Relaxed structures from a DFT study of these cases:
- interstitial Cl in Ru2Al3 (I4/mmm)
- a neutral Al vacancy in Ru2Al3 (I4/mmm); the lowest of the inequivalent Al sites
- Cl trapped at a vacancy of Al in Ru2Al3 (I4/mmm); the lowest of the inequivalent Al sites
- a neutral Ru vacancy in Ru2Al3 (I4/mmm)
- Cl trapped at a vacancy of Ru in Ru2Al3 (I4/mmm)
- Cl migration by the interstitial mechanism in Ru2Al3 (I4/mmm)

They can include metastable forms, forms that only their symmetry keeps from distorting, and reference structures, such as a clean host or a free molecule. Many lattices were held, and may come from another functional. Learned potentials proposed many of the starting structures, and made any amorphous part.

A perfect crystal (Ru2Al3), loosely relaxed in r2SCAN+rVV10 with the lattice free:
{"group": "I4/mmm", "cell": {"a": 3.072, "c": 14.255}, "sites": [["Al", "2a", 0, 0, 0], ["Al", "4e", 0, 0, 0.1941], ["Ru", "4e", 0, 0, 0.3943]]}

A supercell (75 Al, 1 Cl and 50 Ru atoms), relaxed in r2SCAN:
126
Lattice="7.6993 -7.6993 -7.1388 7.6993 7.6993 7.1388 -7.6993 -7.6993 7.1388" pbc="T T T"
Ru 6.154 -6.162 -5.629
Ru 9.239 -6.146 -5.631
Al 7.686 -7.67 -4.385
Al 3.09 -9.249 -2.759
Al 6.141 -9.211 -2.803
Al 3.093 -6.188 -2.755
Al 6.145 -6.138 -2.781
Al 9.239 -6.125 -2.798
Al 3.088 -3.079 -2.773
Al 6.153 -3.079 -2.77
Al 9.239 -3.079 -2.783
Ru 7.67 -7.66 -1.555
Ru 4.625 -7.696 -1.512
Ru 4.617 -4.618 -1.514
Ru 7.691 -4.608 -1.524
Ru 10.787 -4.608 -1.524
Al 3.087 -12.31 -0.001
Al 3.087 -9.247 -0.001
Al 6.137 -9.177 -0.001
Al 0.007 -6.16 -0.001
Al 3.073 -6.16 -0.001
Al 6.155 -6.139 -0.001
Al 9.239 -6.017 -0.001
Al 0.012 -3.079 -0.001
Al 3.068 -3.079 -0.001
Al 6.158 -3.079 -0.001
Al 9.239 -3.079 -0.001
Al 9.239 -0.141 -0.001
Al 6.155 -0.02 -0.001
Al 12.323 -0.02 -0.001
Ru -1.569 -10.779 1.513
Ru 1.54 -10.778 1.506
Ru -1.546 -7.696 1.51
Ru 1.54 -7.712 1.508
Ru 4.625 -7.696 1.51
Ru -1.538 -4.618 1.513
Ru 1.54 -4.626 1.533
Ru 4.617 -4.618 1.513
Ru 7.691 -4.608 1.523
Ru 10.787 -4.608 1.523
Ru 7.691 -1.551 1.523
Ru 10.787 -1.551 1.523
Ru -1.538 -1.54 1.513
Ru 1.54 -1.533 1.533
Ru 4.617 -1.54 1.513
Ru 4.625 1.537 1.51
Ru 7.67 -7.661 1.554
Ru 7.67 1.502 1.554
Ru 10.808 1.502 1.554
Al -0.01 -12.308 2.757
Al -0.01 -9.249 2.757
Al 3.089 -9.249 2.757
Al 6.141 -9.212 2.801
Al -0.014 -6.188 2.754
Al 3.093 -6.188 2.754
Al 6.145 -6.138 2.779
Al 9.239 -6.126 2.796
Al -0.008 -3.079 2.772
Al 3.088 -3.079 2.771
Al 6.153 -3.079 2.769
Al 9.239 -3.079 2.782
Al 3.093 0.029 2.754
Al 6.145 -0.021 2.779
Al 9.239 -0.033 2.796
Al 12.333 -0.02 2.779
Al 9.239 2.989 2.839
Al 1.54 -7.733 4.341
Al 1.54 -4.71 4.298
Al -1.558 -4.647 4.336
Al 4.637 -4.646 4.336
Al 4.637 -1.512 4.336
Al 1.54 -1.449 4.299
Al -4.606 -7.67 4.383
Al -1.554 -7.72 4.358
Al 4.633 -7.72 4.358
Al 7.685 -7.67 4.383
Al -4.61 -4.609 4.38
Al 7.689 -4.609 4.38
Al 7.689 -1.55 4.38
Al 7.686 1.512 4.383
Al 4.633 1.561 4.358
Al 4.625 4.62 4.369
Al 7.691 4.62 4.366
Ru -0.041 -3.079 5.512
Ru 3.12 -3.079 5.513
Ru -0.008 -9.25 5.614
Ru 3.087 -9.25 5.615
Ru -3.082 -9.24 5.624
Ru -3.074 -6.162 5.627
Ru -0.029 -6.197 5.584
Ru 3.109 -6.197 5.584
Ru 6.154 -6.162 5.627
Ru 9.239 -6.146 5.629
Ru -3.051 -3.079 5.625
Ru 6.13 -3.079 5.625
Ru 9.239 -3.079 5.631
Ru 3.109 0.039 5.584
Ru 6.154 0.004 5.627
Ru 9.239 -0.013 5.629
Ru 6.161 3.081 5.624
Ru 9.239 3.073 5.604
Al -7.692 -7.698 7.138
Al -4.627 -7.698 7.138
Al 1.54 -5.249 7.138
Al -1.562 -4.681 7.138
Al 4.641 -4.681 7.138
Al 7.692 -4.611 7.138
Cl 1.539 -3.078 7.138
Al 4.641 -1.478 7.138
Al 7.692 -1.548 7.138
Al 1.54 -0.909 7.138
Al 4.624 1.56 7.138
Al 4.62 4.62 7.138
Ru -3.051 -3.079 8.652
Ru 3.109 0.039 8.692
Ru -0.041 -3.079 8.763
Ru 3.12 -3.079 8.764
Al -4.61 -4.609 9.896
Al -1.558 -4.646 9.94
Al 4.637 -4.646 9.94
Al 4.637 -1.512 9.94
Al 4.634 1.561 9.918
Al 4.626 4.62 9.907
Al 1.54 -1.449 9.978
Ru 1.54 -1.533 12.743
Ru -1.538 -1.54 12.763

A supercell (74 Al and 50 Ru atoms), relaxed in r2SCAN:
124
Lattice="7.6993 -7.6993 -7.1388 7.6993 7.6993 7.1388 -7.6993 -7.6993 7.1388" pbc="T T T"
Ru 6.155 -9.232 -5.627
Ru 9.233 -6.155 -5.627
Ru 6.142 -6.142 -5.605
Al 7.683 -7.683 -4.365
Al 3.08 -9.24 -2.773
Al 6.157 -9.238 -2.776
Al 3.079 -6.152 -2.753
Al 9.239 -6.156 -2.776
Al 6.125 -6.124 -2.779
Al 6.152 -3.08 -2.752
Al 9.24 -3.08 -2.774
Ru 4.62 -7.704 -1.516
Ru 7.687 -7.687 -1.524
Ru 4.589 -4.588 -1.51
Ru 7.704 -4.62 -1.516
Al 3.08 -9.239 0
Al 3.08 -6.168 0.007
Al 0.019 -6.141 -0.013
Al 6.141 -6.141 -0.014
Al -0.007 -3.08 0.007
Al 3.081 -3.081 -0.017
Al 6.167 -3.081 0.007
Al 9.239 -3.08 -0.001
Al 0.019 -0.019 -0.014
Al 3.08 0.007 0.007
Al 6.141 -0.019 -0.013
Ru -1.569 -10.78 1.527
Ru 1.536 -10.779 1.514
Ru -1.557 -7.717 1.534
Ru 1.533 -7.704 1.512
Ru 4.627 -7.704 1.511
Ru -1.544 -4.626 1.511
Ru 1.532 -4.627 1.528
Ru 4.627 -4.627 1.528
Ru 7.704 -4.627 1.511
Ru 1.533 -1.533 1.527
Ru 4.627 -1.534 1.529
Ru 7.704 -1.534 1.511
Ru 10.779 -1.535 1.514
Ru 4.627 1.544 1.512
Ru 7.717 1.557 1.534
Ru 10.779 1.569 1.527
Al -0.007 -12.313 2.775
Al -0.008 -9.246 2.775
Al 3.08 -9.239 2.769
Al -0.017 -6.177 2.774
Al 3.08 -6.167 2.772
Al 6.177 -6.177 2.774
Al -0.007 -3.08 2.772
Al 3.08 -3.081 2.783
Al 6.167 -3.081 2.773
Al 9.239 -3.08 2.768
Al 3.08 0.007 2.773
Al 6.177 0.016 2.774
Al 9.245 0.007 2.775
Al 12.313 0.008 2.775
Al 1.532 -4.628 4.346
Al 4.628 -4.628 4.346
Al 1.532 -1.532 4.346
Al 4.628 -1.533 4.346
Al -4.619 -7.707 4.387
Al -1.575 -7.735 4.36
Al 1.539 -7.703 4.363
Al 4.621 -7.702 4.363
Al -4.619 -4.619 4.365
Al -1.543 -4.62 4.363
Al 7.703 -4.621 4.363
Al 7.703 -1.54 4.363
Al 4.621 1.543 4.363
Al 7.735 1.575 4.36
Al 4.62 4.619 4.365
Al 7.707 4.619 4.386
Ru -3.109 -9.27 5.631
Ru 0.005 -9.239 5.623
Ru 3.08 -9.24 5.625
Ru 6.155 -9.239 5.623
Ru -3.079 -6.155 5.623
Ru -0.013 -6.172 5.615
Ru 3.08 -6.162 5.616
Ru 6.172 -6.172 5.615
Ru 9.24 -6.155 5.622
Ru -3.08 -3.08 5.626
Ru -0.002 -3.08 5.617
Ru 3.08 -3.08 5.572
Ru 6.162 -3.08 5.616
Ru 9.24 -3.08 5.626
Ru 3.08 0.002 5.616
Ru 6.172 0.012 5.615
Ru 9.239 -0.005 5.623
Ru 3.08 3.08 5.625
Ru 6.155 3.079 5.622
Ru 9.271 3.11 5.63
Al 1.542 -7.685 7.143
Al 4.618 -7.684 7.144
Al 1.508 -4.652 7.121
Al 4.651 -4.652 7.121
Al -4.619 -4.62 7.138
Al -1.525 -4.618 7.144
Al 7.685 -4.618 7.143
Al -1.524 -1.541 7.144
Al 1.509 -1.508 7.122
Al 4.651 -1.509 7.121
Al 7.684 -1.542 7.144
Al 1.543 1.525 7.144
Al 4.618 1.524 7.144
Al 4.62 4.62 7.138
Ru 3.079 -3.08 8.448
Ru -3.074 -3.08 8.653
Ru 0.03 -3.08 8.666
Ru 0.018 -0.018 8.673
Ru 3.08 -0.03 8.666
Ru 3.08 3.075 8.653
Al -4.619 -4.62 9.907
Al -1.532 -4.614 9.914
Al -1.532 -1.546 9.914
Al 1.547 1.532 9.914
Al 4.614 1.532 9.914
Al 4.62 4.62 9.907
Al 1.634 -4.526 9.964
Al 4.525 -4.527 9.964
Al 1.634 -1.634 9.963
Al 4.526 -1.634 9.964
Al 0.036 -0.036 11.498
Ru 1.571 -1.572 12.768

A supercell (74 Al, 1 Cl and 50 Ru atoms), relaxed in r2SCAN:
125
Lattice="7.6993 -7.6993 -7.1388 7.6993 7.6993 7.1388 -7.6993 -7.6993 7.1388" pbc="T T T"
Ru 6.161 -6.16 -5.631
Al 7.694 -7.693 -4.363
Al 3.08 -9.232 -2.771
Al 3.08 -6.229 -2.809
Al 6.151 -6.15 -2.779
Al 6.23 -3.079 -2.809
Al 9.233 -3.08 -2.772
Cl 3.08 -3.079 -2.527
Ru 4.575 -4.574 -1.555
Ru 4.617 -10.779 -1.515
Ru 4.624 -7.683 -1.512
Ru 7.691 -7.69 -1.518
Ru 7.684 -4.623 -1.511
Ru 10.78 -4.616 -1.515
Al 3.08 -9.236 0.001
Al 0.003 -6.156 0.007
Al 3.08 -6.17 0.013
Al 6.157 -6.156 0.007
Al -0.01 -3.079 0.014
Al 6.171 -3.079 0.013
Al 9.237 -3.079 0.001
Al 0.004 -0.003 0.007
Al 3.081 0.011 0.014
Al 6.157 -0.003 0.007
Al 3.081 -3.08 0.169
Ru -1.55 -10.779 1.535
Ru 1.539 -10.779 1.516
Ru -1.538 -7.698 1.508
Ru 1.541 -7.697 1.511
Ru 4.62 -7.697 1.511
Ru -1.537 -4.619 1.511
Ru 1.537 -4.623 1.521
Ru 4.624 -4.623 1.521
Ru 7.699 -4.619 1.511
Ru -1.537 -1.54 1.511
Ru 1.537 -1.536 1.521
Ru 4.624 -1.536 1.52
Ru 7.699 -1.54 1.511
Ru 10.78 -1.538 1.516
Ru 1.541 1.539 1.511
Ru 4.62 1.539 1.511
Ru 7.699 1.539 1.508
Ru 10.78 1.551 1.535
Al 0.012 -12.336 2.759
Al 0.011 -9.222 2.759
Al 3.08 -9.239 2.773
Al 6.149 -9.222 2.759
Al -0.005 -6.165 2.776
Al 3.08 -6.165 2.777
Al 6.166 -6.165 2.776
Al 9.223 -6.148 2.759
Al -0.005 -3.079 2.777
Al 3.08 -3.079 2.825
Al 6.166 -3.079 2.777
Al 9.24 -3.079 2.773
Al 3.081 0.006 2.777
Al 6.166 0.006 2.775
Al 9.223 -0.011 2.758
Al 12.337 -0.011 2.759
Al -4.619 -7.629 4.33
Al 7.629 4.62 4.33
Al -1.548 -7.708 4.36
Al 1.54 -7.7 4.37
Al 4.621 -7.7 4.37
Al -4.619 -4.626 4.367
Al -1.54 -4.62 4.37
Al 1.533 -4.627 4.364
Al 4.628 -4.627 4.364
Al 7.701 -4.62 4.37
Al -1.54 -1.539 4.37
Al 1.533 -1.532 4.364
Al 4.628 -1.532 4.364
Al 7.701 -1.539 4.37
Al 1.54 1.541 4.37
Al 4.621 1.541 4.37
Al 7.709 1.549 4.36
Al 4.627 4.62 4.367
Ru -3.125 -9.285 5.584
Ru -0.015 -9.235 5.627
Ru 3.08 -9.242 5.624
Ru -3.075 -6.175 5.628
Ru -0.008 -6.168 5.621
Ru 3.08 -6.167 5.625
Ru 6.169 -6.168 5.621
Ru -0.007 -3.079 5.625
Ru 3.08 -3.079 5.596
Ru 6.168 -3.079 5.625
Ru 9.243 -3.079 5.624
Ru 3.08 0.008 5.625
Ru 6.169 0.009 5.621
Ru 9.235 0.016 5.628
Ru 6.176 3.076 5.628
Ru 9.285 3.125 5.584
Al 1.543 -7.695 7.138
Al 4.618 -7.695 7.139
Al -4.619 -4.622 7.14
Al -1.535 -4.616 7.139
Al 1.525 -4.635 7.121
Al 4.635 -4.634 7.121
Al 7.696 -4.617 7.139
Al -1.535 -1.542 7.139
Al 1.525 -1.524 7.12
Al 4.635 -1.525 7.12
Al 7.696 -1.542 7.139
Al 1.543 1.536 7.139
Al 4.617 1.536 7.139
Al 4.623 4.62 7.14
Ru 3.08 -3.08 8.53
Ru 0 0.001 8.647
Ru -3.078 -3.079 8.655
Ru 0.012 -3.079 8.674
Ru 3.081 -0.011 8.674
Ru 3.08 3.079 8.655
Al -4.619 -4.619 9.911
Al -1.55 -4.636 9.897
Al 1.545 -4.615 9.888
Al 4.615 -4.615 9.888
Al 1.545 -1.544 9.887
Al 4.616 -1.544 9.887
Al 4.637 1.551 9.898
Al 4.62 4.62 9.911
Al 0.01 -0.009 11.499
Ru 1.585 -1.585 12.723
Ru -1.523 -1.535 12.766
Ru 1.536 1.524 12.766

A supercell (75 Al and 49 Ru atoms), relaxed in r2SCAN:
124
Lattice="7.6993 -7.6993 -7.1388 7.6993 7.6993 7.1388 -7.6993 -7.6993 7.1388" pbc="T T T"
Ru 6.159 -9.224 -5.652
Ru 9.224 -6.16 -5.652
Al 7.633 -7.632 -4.428
Al 3.114 -9.205 -2.787
Al 6.159 -9.2 -2.769
Al 3.119 -6.16 -2.768
Al 9.2 -6.159 -2.768
Al 3.114 -3.114 -2.787
Al 6.159 -3.119 -2.769
Al 9.205 -3.114 -2.787
Al 6.159 -6.16 -2.619
Ru 4.625 -10.767 -1.525
Ru 4.619 -7.7 -1.454
Ru 4.619 -4.619 -1.454
Ru 7.699 -4.619 -1.454
Ru 10.767 -4.625 -1.525
Al 3.082 -12.297 -0.011
Al 0.021 -9.236 -0.011
Al 3.07 -9.249 0.011
Al 0.012 -6.159 -0.005
Al 3.067 -6.16 0.02
Al 0.022 -3.083 -0.011
Al 3.07 -3.07 0.011
Al 6.159 -3.067 0.019
Al 9.248 -3.07 0.011
Al 12.297 -3.082 -0.011
Al 3.082 -0.022 -0.011
Al 6.159 -0.012 -0.005
Al 9.236 -0.022 -0.011
Al 6.159 -6.16 0.064
Ru -1.541 -10.794 1.486
Ru 1.518 -10.8 1.519
Ru -1.54 -7.7 1.506
Ru 1.533 -7.704 1.521
Ru 4.615 -7.704 1.547
Ru -1.54 -4.618 1.506
Ru 1.533 -4.615 1.521
Ru 4.615 -4.615 1.547
Ru 7.704 -4.615 1.547
Ru 1.519 -1.519 1.519
Ru 4.615 -1.533 1.521
Ru 7.704 -1.533 1.521
Ru 10.8 -1.519 1.518
Ru 4.618 1.54 1.506
Ru 7.7 1.54 1.507
Ru 10.794 1.54 1.486
Al -0.068 -12.387 2.711
Al 12.385 0.067 2.71
Al 3.06 -9.259 2.78
Al -0.013 -9.249 2.773
Al -0.006 -6.159 2.768
Al 3.07 -6.16 2.783
Al 6.159 -6.16 2.794
Al -0.012 -3.07 2.773
Al 3.06 -3.06 2.78
Al 6.159 -3.07 2.783
Al 9.258 -3.06 2.78
Al 3.07 0.012 2.772
Al 6.159 0.006 2.768
Al 9.249 0.012 2.773
Al -4.612 -7.702 4.363
Al -1.54 -7.701 4.368
Al 1.531 -7.702 4.363
Al 4.605 -7.714 4.358
Al -4.612 -4.617 4.363
Al -1.54 -4.618 4.368
Al 1.532 -4.617 4.363
Al 4.605 -4.606 4.358
Al 7.713 -4.605 4.358
Al 1.506 -1.506 4.352
Al 4.617 -1.532 4.363
Al 7.701 -1.532 4.363
Al 4.617 1.54 4.368
Al 7.701 1.54 4.368
Al 4.617 4.612 4.363
Al 7.702 4.612 4.363
Ru -3.074 -9.251 5.614
Ru -0.006 -9.251 5.614
Ru 3.062 -9.257 5.605
Ru 6.159 -9.235 5.631
Ru -3.079 -6.159 5.627
Ru -0.002 -6.159 5.627
Ru 3.083 -6.159 5.631
Ru 6.159 -6.159 5.643
Ru 9.235 -6.16 5.631
Ru -0.006 -3.068 5.614
Ru 3.062 -3.062 5.605
Ru 6.159 -3.084 5.63
Ru 9.256 -3.062 5.605
Ru 3.068 0.006 5.614
Ru 6.159 0.001 5.626
Ru 9.251 0.006 5.614
Ru 6.159 3.078 5.626
Ru 9.251 3.074 5.614
Ru 0 -0.001 5.684
Al 4.58 -7.74 7.098
Al -1.54 -4.607 7.134
Al 1.537 -4.597 7.128
Al 4.579 -4.58 7.098
Al 7.739 -4.579 7.098
Al 1.549 -1.549 7.149
Al 4.598 -1.537 7.128
Al 4.607 1.54 7.133
Al -1.54 -1.553 7.158
Al 1.552 1.54 7.158
Ru -3.084 -3.086 8.659
Ru 0.005 -3.086 8.659
Ru 3.101 -3.101 8.657
Ru 0.004 -0.005 8.686
Ru 3.086 -0.004 8.659
Ru 3.086 3.084 8.659
Al 4.686 -4.687 9.849
Al -4.63 -4.632 9.911
Al -1.54 -4.625 9.907
Al 1.55 -4.632 9.911
Al 1.559 -1.559 9.919
Al -1.54 -1.549 9.922
Al 4.632 -1.55 9.911
Al 1.549 1.54 9.922
Al 4.625 1.54 9.907
Al 4.631 4.629 9.911
Al 0.014 -0.014 11.497
Ru 1.558 -1.557 12.743
Al 0.039 -0.04 14.237

A supercell (75 Al, 1 Cl and 49 Ru atoms), relaxed in r2SCAN:
125
Lattice="7.6993 -7.6993 -7.1388 7.6993 7.6993 7.1388 -7.6993 -7.6993 7.1388" pbc="T T T"
Ru 9.231 -6.159 -5.613
Cl 5.728 -6.16 -5.062
Al 3.062 -6.159 -2.779
Al 9.228 -6.159 -2.807
Al 9.26 -3.055 -2.769
Al 6.189 -3.039 -2.776
Al 2.999 -9.32 -2.714
Al 3 -2.999 -2.714
Al 6.134 -6.159 -2.607
Ru 4.597 -7.729 -1.554
Ru 4.597 -4.59 -1.554
Ru 7.695 -4.615 -1.544
Al 12.222 -0.131 -0.064
Al 0.053 -12.268 -0.011
Al 0.013 -9.226 -0.001
Al 3.08 -9.238 0.011
Al 0.003 -6.159 0
Al 3.08 -6.159 -0.01
Al 6.146 -6.159 0.025
Al 9.235 -6.159 -0.018
Al 0.013 -3.093 -0.001
Al 3.08 -3.08 0.012
Al 6.16 -3.074 -0.008
Al 9.23 -3.093 -0.011
Al 12.292 -3.103 -0.015
Al 0.053 -0.051 -0.011
Al 3.086 -0.007 0.004
Al 6.168 -0.002 0.004
Al 9.253 -0.003 0
Ru 1.556 -10.758 1.502
Ru -1.541 -10.73 1.519
Ru -1.543 -7.686 1.515
Ru 1.544 -7.69 1.516
Ru 4.622 -7.698 1.504
Ru 7.69 -7.692 1.497
Ru -1.543 -4.633 1.515
Ru 1.544 -4.628 1.516
Ru 4.622 -4.62 1.504
Ru 7.69 -4.626 1.497
Ru 10.768 -4.628 1.511
Ru -1.541 -1.589 1.519
Ru 1.556 -1.56 1.502
Ru 10.76 -1.569 1.493
Ru 4.627 -1.539 1.518
Ru 7.705 -1.541 1.513
Ru 4.641 1.54 1.518
Ru 7.743 1.54 1.524
Ru 10.85 1.54 1.585
Al 0.089 -12.222 2.789
Al 0.018 -9.211 2.775
Al 3.088 -9.23 2.774
Al 0.001 -6.159 2.77
Al 3.089 -6.159 2.764
Al 6.157 -6.159 2.756
Al 9.224 -6.159 2.766
Al 0.018 -3.107 2.775
Al 3.088 -3.088 2.774
Al 6.164 -3.083 2.764
Al 9.215 -3.107 2.764
Al 0.089 -0.096 2.789
Al 3.09 -0.005 2.775
Al 6.174 -0.002 2.77
Al 9.243 -0.023 2.788
Al 12.196 -0.258 2.907
Al -4.636 -7.684 4.38
Al -1.537 -7.687 4.376
Al 1.549 -7.682 4.371
Al 4.622 -7.703 4.364
Al 7.686 -7.69 4.381
Al -4.636 -4.635 4.38
Al -1.537 -4.632 4.376
Al 1.549 -4.636 4.371
Al 4.622 -4.615 4.365
Al 7.686 -4.629 4.381
Al -1.51 -1.58 4.362
Al 1.561 -1.564 4.37
Al 7.692 -1.551 4.373
Al 4.629 -1.541 4.359
Al 4.629 1.54 4.36
Al 7.704 1.54 4.369
Al 4.629 4.621 4.359
Al 7.691 4.631 4.373
Ru 3.069 -9.252 5.599
Ru -3.08 -9.227 5.626
Ru 0.009 -9.231 5.622
Ru -3.081 -6.159 5.64
Ru 0.011 -6.159 5.644
Ru -3.08 -3.092 5.626
Ru 0.009 -3.088 5.622
Ru 3.069 -3.066 5.599
Ru 9.221 -3.097 5.641
Ru -0.005 -0.004 5.594
Ru 3.072 0.007 5.604
Ru 6.159 0 5.629
Ru 9.232 -0.003 5.627
Ru 3.073 3.074 5.604
Ru 6.159 3.08 5.629
Ru 9.232 3.083 5.627
Ru 6.155 -9.232 5.651
Ru 3.103 -6.159 5.654
Ru 6.145 -6.159 5.68
Ru 9.22 -6.159 5.654
Ru 6.156 -3.086 5.651
Al -4.613 -4.612 7.143
Al -1.531 -4.617 7.143
Al 1.554 -4.617 7.139
Al 4.522 -4.488 7.074
Al -1.539 -1.545 7.131
Al 1.53 -1.526 7.128
Al 4.592 -1.516 7.124
Al 4.606 1.54 7.132
Ru 3.06 -3.05 8.631
Ru 3.068 0.008 8.65
Ru -3.072 -3.08 8.657
Ru 0.006 -3.078 8.652
Al -4.609 -4.614 9.914
Al -1.526 -4.617 9.909
Al 1.544 -4.596 9.927
Al -1.535 -1.536 9.902
Al 1.516 -1.512 9.903
Al 4.602 -1.506 9.924
Al 4.611 1.54 9.911
Al 4.602 4.586 9.924
Al 4.497 -4.362 10.045
Ru 1.521 -1.522 12.779

A supercell (75 Al, 1 Cl and 49 Ru atoms), relaxed in r2SCAN:
125
Lattice="7.6993 -7.6993 -7.1388 7.6993 7.6993 7.1388 -7.6993 -7.6993 7.1388" pbc="T T T"
Cl 6.137 -6.173 -4.968
Al 3.064 -6.158 -2.791
Al 6.16 -3.066 -2.792
Al 3.028 -9.289 -2.744
Al 3.03 -3.031 -2.745
Al 9.283 -3.034 -2.749
Al 6.157 -6.16 -2.591
Ru 4.603 -7.715 -1.546
Ru 4.603 -4.605 -1.544
Ru 7.712 -4.606 -1.544
Al 3.089 -12.301 -0.005
Al 0.083 -12.235 -0.034
Al 0.016 -9.229 -0.005
Al 3.082 -9.235 0
Al 0.006 -6.159 -0.001
Al 3.078 -6.159 -0.012
Al 6.158 -6.16 0.03
Al 0.016 -3.088 -0.006
Al 3.082 -3.083 0
Al 6.158 -3.079 -0.012
Al 9.234 -3.083 -0.002
Al 12.3 -3.089 -0.006
Al 0.086 -0.084 -0.036
Al 12.23 -0.09 -0.039
Al 3.089 -0.018 -0.006
Al 6.159 -0.007 -0.001
Al 9.229 -0.018 -0.006
Ru -1.541 -10.753 1.525
Ru 1.561 -10.756 1.498
Ru -1.541 -7.691 1.516
Ru 1.544 -7.693 1.514
Ru 4.623 -7.694 1.504
Ru 7.693 -7.694 1.503
Ru -1.541 -4.625 1.517
Ru 1.544 -4.625 1.514
Ru 4.623 -4.624 1.504
Ru 7.693 -4.625 1.503
Ru 10.772 -4.625 1.514
Ru -1.541 -1.564 1.527
Ru 1.561 -1.561 1.497
Ru 10.756 -1.562 1.497
Ru 4.625 -1.545 1.514
Ru 7.693 -1.545 1.514
Ru 1.565 1.54 1.524
Ru 4.627 1.54 1.517
Ru 7.692 1.54 1.517
Ru 10.754 1.54 1.528
Al 0.131 -12.189 2.834
Al 0.014 -9.22 2.779
Al 3.095 -9.222 2.772
Al 6.159 -9.23 2.766
Al 0.002 -6.159 2.77
Al 3.087 -6.159 2.766
Al 6.159 -6.159 2.757
Al 9.229 -6.159 2.766
Al 0.015 -3.098 2.78
Al 3.096 -3.097 2.771
Al 6.159 -3.089 2.766
Al 9.22 -3.098 2.77
Al 0.136 -0.131 2.837
Al 12.179 -0.139 2.843
Al 3.098 -0.015 2.78
Al 6.159 -0.003 2.771
Al 9.22 -0.016 2.781
Al -1.539 -1.554 4.347
Al 1.553 1.541 4.347
Al -4.629 -7.687 4.37
Al -1.541 -7.69 4.37
Al 1.547 -7.686 4.37
Al 4.625 -7.692 4.375
Al 7.691 -7.692 4.376
Al -4.63 -4.632 4.371
Al -1.541 -4.628 4.37
Al 1.548 -4.632 4.371
Al 4.625 -4.626 4.375
Al 7.691 -4.627 4.376
Al 1.586 -1.587 4.392
Al 4.631 -1.548 4.37
Al 7.686 -1.549 4.371
Al 4.627 1.54 4.369
Al 7.69 1.54 4.37
Al 4.631 4.628 4.37
Al 7.685 4.629 4.371
Ru -3.081 -9.236 5.616
Ru -0.001 -9.236 5.616
Ru 3.079 -9.239 5.614
Ru -3.084 -6.159 5.636
Ru 0.002 -6.159 5.637
Ru -3.081 -3.083 5.617
Ru 0 -3.083 5.616
Ru 3.08 -3.081 5.615
Ru 9.235 -3.082 5.618
Ru 0.013 -0.015 5.594
Ru 3.082 0 5.616
Ru 6.158 -0.003 5.636
Ru 9.234 0 5.617
Ru 3.081 3.08 5.616
Ru 6.158 3.084 5.636
Ru 9.234 3.081 5.617
Ru 6.158 -9.226 5.655
Ru 3.092 -6.159 5.655
Ru 6.158 -6.159 5.697
Ru 9.226 -6.159 5.654
Ru 6.158 -3.092 5.654
Al -1.541 -4.612 7.138
Al 1.53 -4.602 7.133
Al 4.533 -4.531 7.102
Al -1.541 -1.541 7.126
Al 1.535 -1.536 7.138
Al 4.601 -1.53 7.133
Al 1.54 1.54 7.126
Al 4.611 1.54 7.137
Ru 3.057 -3.057 8.636
Ru -3.075 -3.074 8.653
Ru -0.007 -3.074 8.653
Ru 3.073 0.006 8.653
Al -4.602 -4.604 9.918
Al -1.54 -4.616 9.909
Al 1.521 -4.603 9.919
Al 1.521 -1.522 9.91
Al 4.603 -1.521 9.919
Al 4.615 1.54 9.909
Al 4.603 4.601 9.919
Al 4.485 -4.481 9.979
Ru 1.537 -1.538 12.755
